Relaxed structures: P-4m2 AlInAs2(001) [zincblende (100)] on P4/nmm SmSF(001)

4 cells of AlInAs2(001) on 5 of SmSF(001), with [010] along [120]; the film is strained by +4.4% and +4.4% in the plane and −4.9% along its normal. The learned potential PET-MAD placed the film on the substrate, for up to three pairs of terminations. DFT then relaxed up to 6 Å on each side of the interface, with the rest of the substrate held and the rest of the film rigid, and the same atoms of each slab alone.

The interface (16 Al, 32 As, 30 F, 16 In, 30 S and 30 Sm atoms), relaxed in r2SCAN+rVV10:
154
Lattice="3.8662 7.7325 0 -7.7325 3.8662 0 0 0 56" pbc="T T F"
S -5.793 3.867 7.427
S -1.927 3.867 7.427
S -5.793 7.734 7.427
S -1.927 7.734 7.427
S 1.939 7.734 7.427
Sm -3.858 1.929 8.356
Sm 0.008 1.929 8.356
Sm -3.858 5.796 8.356
Sm 0.008 5.796 8.356
Sm -3.858 9.662 8.356
F -1.929 1.933 9.861
F -7.725 3.866 9.861
F -3.859 3.866 9.861
F 0.008 3.866 9.861
F -5.796 5.8 9.861
F -1.929 5.8 9.861
F 1.937 5.8 9.861
F -3.859 7.732 9.861
F 0.008 7.732 9.861
F -1.929 9.666 9.861
Sm -5.801 3.866 11.384
Sm -1.935 3.866 11.384
Sm 1.931 3.866 11.384
Sm -1.935 7.733 11.384
Sm 1.931 7.733 11.384
S -3.866 1.933 12.189
S 0 1.933 12.189
S -3.866 5.799 12.189
S 0 5.799 12.189
S -3.866 9.666 12.189
S -5.799 3.866 14.208
S -1.933 3.866 14.208
S 1.933 3.866 14.208
S -1.933 7.732 14.208
S 1.933 7.732 14.208
Sm -3.866 1.933 15.066
Sm 0 1.933 15.066
Sm -3.866 5.799 15.066
Sm 0 5.799 15.066
Sm -3.866 9.666 15.066
F 0 0 16.625
F -1.933 1.933 16.625
F -3.866 3.866 16.625
F 0 3.866 16.625
F -5.799 5.799 16.625
F -1.933 5.799 16.625
F 1.933 5.799 16.625
F -3.866 7.732 16.625
F 0 7.732 16.625
F -1.933 9.666 16.625
Sm -5.799 3.866 18.184
Sm -1.933 3.866 18.184
Sm 1.933 3.866 18.184
Sm -1.933 7.732 18.184
Sm 1.933 7.732 18.184
S -3.866 1.933 19.043
S 0 1.933 19.043
S -3.866 5.799 19.043
S 0 5.799 19.043
S -3.866 9.666 19.043
S -5.799 3.866 21.061
S -1.933 3.866 21.061
S 1.933 3.866 21.061
S -1.933 7.732 21.061
S 1.933 7.732 21.061
Sm -0.017 1.929 21.909
Sm -3.848 5.804 21.908
Sm 0.002 5.82 21.922
Sm 0 9.646 21.923
Sm -3.865 9.665 21.916
F -3.857 3.848 23.438
F -0.007 3.889 23.44
F -5.8 5.8 23.381
F 3.847 7.704 23.43
F -3.845 7.759 23.43
F -1.964 1.919 23.476
F -1.898 5.817 23.481
F 1.901 5.819 23.49
F -1.897 9.647 23.491
F 0.001 7.733 23.585
Sm -5.821 3.89 24.909
Sm -5.775 7.712 24.911
Sm -1.929 3.869 24.962
Sm -1.958 7.749 25.152
Sm 1.966 7.717 25.151
S 0.042 1.908 25.803
S -3.911 5.826 25.806
S -3.862 9.663 25.909
S -3.823 2.035 26.015
S -0.029 5.705 26.026
In -4.563 2.792 28.611
In 0.8 4.964 28.603
As 2.101 7.124 28.885
As -2.01 8.371 28.891
As -0.102 2.669 29.144
As -3.634 5.08 29.142
Al -3.815 9.682 30.247
Al 0.051 7.745 30.312
Al -5.735 5.813 30.411
Al -1.872 3.876 30.482
As -6.709 3.839 31.63
As -4.77 7.787 31.633
As -2.869 1.911 31.672
As -0.88 5.843 31.673
In -0.906 0.981 33.172
In -4.772 2.914 33.172
In 1.027 4.847 33.172
In -2.839 6.781 33.172
As 0.06 2.915 34.696
As -3.806 4.848 34.696
As 1.993 6.781 34.696
As -1.873 8.714 34.696
Al -1.873 3.879 35.976
Al -5.739 5.812 35.976
Al 0.06 7.745 35.976
Al -3.806 9.678 35.976
As -2.84 1.946 37.255
As -6.706 3.879 37.255
As -0.907 5.813 37.255
As -4.773 7.746 37.255
In -0.906 0.981 38.78
In -4.772 2.914 38.78
In 1.027 4.847 38.78
In -2.839 6.781 38.78
As 0.06 2.915 40.304
As -3.806 4.848 40.304
As 1.993 6.781 40.304
As -1.873 8.714 40.304
Al -1.873 3.879 41.584
Al -5.739 5.812 41.584
Al 0.06 7.745 41.584
Al -3.806 9.678 41.584
As -2.84 1.946 42.862
As -6.706 3.879 42.862
As -0.907 5.813 42.862
As -4.773 7.746 42.862
In -0.906 0.981 44.388
In -4.772 2.914 44.388
In 1.027 4.847 44.388
In -2.839 6.781 44.388
As 0.059 2.902 45.917
As -3.797 4.858 45.917
As 2.002 6.791 45.917
As -1.874 8.701 45.917
Al -1.868 3.881 47.217
Al -5.734 5.816 47.221
Al 0.065 7.75 47.221
Al -3.801 9.68 47.217
As -3.115 2.091 48.579
As -6.411 3.738 48.581
As -0.612 5.672 48.581
As -5.048 7.89 48.579
In -0.902 0.971 48.724
In -2.836 6.77 48.724

The strained slab of P-4m2 AlInAs2(001) [zincblende (100)] alone (16 Al, 32 As and 16 In atoms), relaxed in r2SCAN+rVV10:
64
Lattice="3.8662 7.7325 0 -7.7325 3.8662 0 0 0 33.6" pbc="T T F"
In -4.762 2.921 6.773
In 1.037 4.854 6.772
As -0.074 2.631 6.979
As -3.65 5.143 6.979
As 2.149 7.076 6.978
As -2.007 8.43 6.979
Al -1.862 3.887 8.353
Al -5.728 5.821 8.353
Al 0.071 7.753 8.353
Al -3.795 9.687 8.353
As -2.834 1.957 9.664
As -6.689 3.884 9.664
As -0.889 5.817 9.663
As -4.767 7.756 9.664
In -0.894 0.988 11.191
In -4.761 2.921 11.191
In 1.039 4.854 11.191
In -2.827 6.787 11.191
As 0.071 2.922 12.715
As -3.795 4.855 12.715
As 2.005 6.788 12.715
As -1.862 8.721 12.715
Al -1.861 3.886 13.995
Al -5.728 5.819 13.995
Al 0.072 7.752 13.995
Al -3.795 9.685 13.995
As -2.828 1.953 15.273
As -6.695 3.886 15.273
As -0.895 5.82 15.273
As -4.761 7.753 15.273
In -0.894 0.988 16.799
In -4.761 2.921 16.799
In 1.039 4.854 16.799
In -2.827 6.787 16.799
As 0.071 2.922 18.323
As -3.795 4.855 18.323
As 2.005 6.788 18.323
As -1.862 8.721 18.323
Al -1.861 3.886 19.603
Al -5.728 5.819 19.603
Al 0.072 7.752 19.603
Al -3.795 9.685 19.603
As -2.828 1.953 20.881
As -6.695 3.886 20.881
As -0.895 5.82 20.881
As -4.761 7.753 20.881
In -0.894 0.988 22.407
In -4.761 2.921 22.407
In 1.039 4.854 22.407
In -2.827 6.787 22.407
As 0.071 2.909 23.936
As -3.786 4.865 23.936
As 2.014 6.798 23.936
As -1.862 8.708 23.936
Al -1.856 3.888 25.236
Al -5.723 5.824 25.24
Al 0.076 7.757 25.24
Al -3.789 9.687 25.236
As -3.104 2.098 26.598
As -6.4 3.745 26.6
As -0.601 5.679 26.6
As -5.037 7.897 26.598
In -0.891 0.978 26.743
In -2.824 6.777 26.743
